Relaxed crystal structures

Ba7SrTi8O24 (I4mm), relaxed in r2SCAN:
{"group": "I4mm", "cell": {"a": 7.928, "c": 16.353}, "sites": [["Ba", "2a", 0, 0, 0], ["Ba", "2a", 0, 0, 0.2486], ["Ba", "2a", 0, 0, 0.4981], ["Ba", "4b", 0, 0.5, 0.2488], ["Ba", "4b", 0, 0.5, 0.499], ["Sr", "2a", 0, 0, 0.7528], ["Ti", "8c", 0.2482, 0.2482, 0.6292], ["Ti", "8c", 0.2489, 0.2489, 0.8774], ["O", "8c", 0.2455, 0.2455, 0.7406], ["O", "8c", 0.2494, 0.2494, 0.9894], ["O", "8d", 0.2466, 0, 0.8671], ["O", "8d", 0.2481, 0, 0.6189], ["O", "8d", 0.251, 0, 0.1201], ["O", "8d", 0.2511, 0, 0.3679]]}

BaSO3 (P21/m), relaxed in r2SCAN:
{"group": "P2_1/m", "cell": {"a": 4.665, "b": 5.499, "c": 6.983, "beta": 113.97}, "sites": [["Ba", "2e", 0.3843, 0.25, 0.7264], ["S", "2e", 0.0973, 0.25, 0.1749], ["O", "2e", 0.3937, 0.25, 0.1298], ["O", "4f", 0.1386, 0.0299, 0.3187]]}
